Relaxed crystal structures

KNaFeSi4O10 (P-1), relaxed in r2SCAN+U:
{"group": "P-1", "cell": {"a": 6.991, "b": 8.115, "c": 9.954, "alpha": 104.66, "beta": 101.25, "gamma": 114.41}, "sites": [["K", "2i", 0.1752, 0.3064, 0.0097], ["Na", "2i", 0.2481, 0.7816, 0.4094], ["Fe", "2i", 0.2503, 0.1989, 0.5916], ["Si", "2i", 0.1023, 0.867, 0.7282], ["Si", "2i", 0.2538, 0.5846, 0.785], ["Si", "2i", 0.327, 0.1272, 0.2707], ["Si", "2i", 0.4236, 0.805, 0.1317], ["O", "2i", 0.0851, 0.9076, 0.5796], ["O", "2i", 0.086, 0.6555, 0.7116], ["O", "2i", 0.0944, 0.1295, 0.2078], ["O", "2i", 0.1475, 0.3549, 0.7173], ["O", "2i", 0.2777, 0.9166, 0.1587], ["O", "2i", 0.2931, 0.6476, 0.9619], ["O", "2i", 0.3328, 0.0365, 0.8635], ["O", "2i", 0.3939, 0.1452, 0.4374], ["O", "2i", 0.437, 0.6982, 0.2429], ["O", "2i", 0.4935, 0.6998, 0.7654]]}

Fe9Si3O16 (Pm), relaxed in r2SCAN+U:
{"group": "Pm", "cell": {"a": 5.874, "b": 5.894, "c": 8.255, "beta": 89.95}, "sites": [["Fe", "1a", 0, 0, 0], ["Si", "1a", 0.4957, 0, 0.2495], ["Si", "1b", 0.4959, 0.5, 0.496], ["Si", "1b", -0.0069, 0.5, 0.7505], ["Fe", "1a", 0.2497, 0, 0.6182], ["Fe", "1a", 0.7415, 0, 0.6216], ["Fe", "1b", 0.2519, 0.5, 0.1206], ["Fe", "1b", 0.7442, 0.5, 0.1306], ["Fe", "2c", -0.0013, 0.2528, 0.38], ["Fe", "2c", 0.4959, 0.25, 0.8693], ["O", "2c", 0.0082, 0.2644, 0.1313], ["O", "1a", 0.2605, 0, 0.8682], ["O", "1a", 0.7447, 0, 0.8653], ["O", "1a", 0.2639, 0, 0.3619], ["O", "1a", 0.7259, 0, 0.364], ["O", "2c", 0.4941, 0.2319, 0.1339], ["O", "2c", 0.4917, 0.2718, 0.6098], ["O", "1b", 0.2714, 0.5, 0.3748], ["O", "1b", 0.7284, 0.5, 0.3837], ["O", "1b", 0.2211, 0.5, 0.871], ["O", "1b", 0.7607, 0.5, 0.8667], ["O", "2c", -0.0025, 0.2724, 0.6346]]}

Fe8Si3O16 (Pm), relaxed in r2SCAN+U:
{"group": "Pm", "cell": {"a": 5.819, "b": 5.856, "c": 8.177, "beta": 88.07}, "sites": [["Fe", "1a", 0, 0, 0], ["Si", "1a", 0.4772, 0, 0.2323], ["Si", "1b", 0.4608, 0.5, 0.49], ["Si", "1b", 0.0018, 0.5, 0.7459], ["Fe", "1a", 0.2147, 0, 0.6067], ["Fe", "1b", 0.2315, 0.5, 0.1169], ["Fe", "1b", 0.7252, 0.5, 0.1202], ["Fe", "2c", 0.9536, 0.2428, 0.3836], ["Fe", "2c", 0.5153, 0.2299, 0.8371], ["O", "2c", -0.0081, 0.2669, 0.1265], ["O", "1a", 0.257, 0, 0.8499], ["O", "1a", 0.7412, 0, 0.88], ["O", "1a", 0.2455, 0, 0.3582], ["O", "1a", 0.7127, 0, 0.3325], ["O", "2c", 0.4687, 0.2335, 0.115], ["O", "2c", 0.4624, 0.2688, 0.6019], ["O", "1b", 0.2359, 0.5, 0.3697], ["O", "1b", 0.6973, 0.5, 0.374], ["O", "1b", 0.2293, 0.5, 0.866], ["O", "1b", 0.7556, 0.5, 0.858], ["O", "2c", 0.0007, 0.2709, 0.6312]]}

Fe8Si3O16 (P1), relaxed in r2SCAN+U:
{"group": "P1", "cell": {"a": 5.834, "b": 5.863, "c": 8.155, "alpha": 89.72, "beta": 88.11, "gamma": 89.96}, "sites": [["Fe", "1a", 0, 0, 0], ["Fe", "1a", 0.226, -0.0146, 0.6109], ["Fe", "1a", 0.2317, 0.4986, 0.1224], ["Fe", "1a", 0.7283, 0.4987, 0.1241], ["Fe", "1a", 0.9558, 0.2415, 0.3863], ["Fe", "1a", 0.9549, 0.7604, 0.3883], ["Fe", "1a", 0.516, 0.2289, 0.8445], ["Fe", "1a", 0.5169, 0.754, 0.8446], ["Si", "1a", 0.4784, -0.0043, 0.2355], ["Si", "1a", 0.4648, 0.4949, 0.4929], ["Si", "1a", 0.0059, 0.4884, 0.7474], ["O", "1a", 0.9932, 0.2629, 0.1317], ["O", "1a", 0.9949, 0.7321, 0.1277], ["O", "1a", 0.2607, 0.003, 0.8532], ["O", "1a", 0.7388, 0.0039, 0.8816], ["O", "1a", 0.2481, -0.0033, 0.3619], ["O", "1a", 0.7125, -0.0057, 0.336], ["O", "1a", 0.4704, 0.2304, 0.1168], ["O", "1a", 0.4705, 0.762, 0.1198], ["O", "1a", 0.4696, 0.2647, 0.6084], ["O", "1a", 0.463, 0.7244, 0.6046], ["O", "1a", 0.2409, 0.4981, 0.3724], ["O", "1a", 0.7011, 0.4976, 0.3777], ["O", "1a", 0.2317, 0.4882, 0.8696], ["O", "1a", 0.7619, 0.4845, 0.8612], ["O", "1a", 0.0082, 0.2627, 0.6305], ["O", "1a", 0.0032, 0.7219, 0.6368]]}

Fe8Si3O16 (Pm), relaxed in HSE06:
{"group": "Pm", "cell": {"a": 5.773, "b": 5.858, "c": 8.145, "beta": 91.42}, "sites": [["Fe", "1a", 0, 0, 0], ["Fe", "1a", 0.4827, 0, 0.008], ["Fe", "1b", 0.0329, 0.5, 0.4964], ["Fe", "1b", 0.7498, 0.5, 0.1176], ["Fe", "2c", 0.2713, 0.2617, 0.2783], ["Fe", "2c", 0.7211, 0.2702, 0.7341], ["Si", "1a", 0.2346, 0, 0.6354], ["Si", "1a", 0.7688, 0, 0.3818], ["Si", "1b", 0.2354, 0.5, 0.8834], ["O", "1a", 0.0051, 0, 0.7529], ["O", "1a", 0.4774, 0, 0.7489], ["O", "1a", 0.531, 0, 0.2623], ["O", "1a", 0.9962, 0, 0.2558], ["O", "1b", 0.0017, 0.5, 0.7583], ["O", "1b", 0.0088, 0.5, 0.2598], ["O", "1b", 0.4719, 0.5, 0.7788], ["O", "1b", 0.4926, 0.5, 0.2392], ["O", "2c", 0.231, 0.2654, 0.9959], ["O", "2c", 0.2383, 0.2281, 0.5233], ["O", "2c", 0.75, 0.2347, 0.9837], ["O", "2c", 0.7721, 0.2293, 0.4972]]}

Fe8Si3O16 (P1), relaxed in r2SCAN+U:
{"group": "P1", "cell": {"a": 5.956, "b": 6.039, "c": 9.893, "alpha": 90.27, "beta": 107.37, "gamma": 119.47}, "sites": [["Fe", "1a", 0, 0, 0], ["Fe", "1a", 0.0064, 0.4959, 0.0074], ["Fe", "1a", 0.1334, 0.3207, 0.4593], ["Fe", "1a", 0.3057, 0.9047, 0.7086], ["Fe", "1a", 0.5031, 0.4939, 0.0086], ["Fe", "1a", 0.6265, 0.3224, 0.4503], ["Fe", "1a", 0.6336, 0.8201, 0.4588], ["Fe", "1a", 0.9516, 0.2355, 0.7006], ["Si", "1a", 0.036, 0.7745, 0.3073], ["Si", "1a", 0.5957, 0.0368, 0.1501], ["Si", "1a", 0.6832, 0.5929, 0.7651], ["O", "1a", 0.0207, 0.7654, 0.829], ["O", "1a", 0.0363, 0.0472, 0.5885], ["O", "1a", 0.0493, 0.5025, 0.592], ["O", "1a", 0.0921, 0.2798, 0.894], ["O", "1a", 0.2138, 0.0883, 0.3604], ["O", "1a", 0.2193, 0.6347, 0.3583], ["O", "1a", 0.4066, 0.1636, 0.0967], ["O", "1a", 0.4148, 0.7275, 0.0992], ["O", "1a", 0.5494, 0.5361, 0.5871], ["O", "1a", 0.5726, 0.0288, 0.5931], ["O", "1a", 0.5933, 0.3303, 0.8344], ["O", "1a", 0.6008, 0.767, 0.8443], ["O", "1a", 0.7209, 0.1027, 0.3311], ["O", "1a", 0.7673, 0.6439, 0.3575], ["O", "1a", 0.8581, 0.1662, 0.0968], ["O", "1a", 0.9281, 0.7225, 0.1287]]}

Fe8Si3O16 (Cm), relaxed in r2SCAN+U:
{"group": "Cm", "cell": {"a": 10.179, "b": 5.867, "c": 9.923, "beta": 110.18}, "sites": [["Fe", "2a", 0, 0, 0], ["Fe", "2a", 0.3125, 0, 0.9402], ["Fe", "2a", 0.7361, 0, 0.7388], ["Fe", "4b", 0.0009, 0.2555, 0.7387], ["Fe", "2a", 0.274, 0, 0.2801], ["Fe", "4b", 0.5043, 0.2438, 0.2739], ["Si", "2a", 0.8077, 0, 0.438], ["Si", "2a", 0.1971, 0, 0.5754], ["Si", "2a", 0.6907, 0, 0.0695], ["O", "2a", 0.3749, 0, 0.1422], ["O", "2a", 0.8658, 0, 0.6143], ["O", "2a", 0.139, 0, 0.3961], ["O", "2a", 0.6335, 0, 0.8919], ["O", "2a", 0.1148, 0, 0.8752], ["O", "4b", 0.3771, 0.2688, 0.8776], ["O", "2a", 0.6383, 0, 0.3779], ["O", "4b", 0.8657, 0.2264, 0.381], ["O", "2a", 0.367, 0, 0.6349], ["O", "4b", 0.1403, 0.2272, 0.6322], ["O", "2a", 0.8668, 0, 0.1276], ["O", "4b", 0.6313, 0.2377, 0.1242]]}
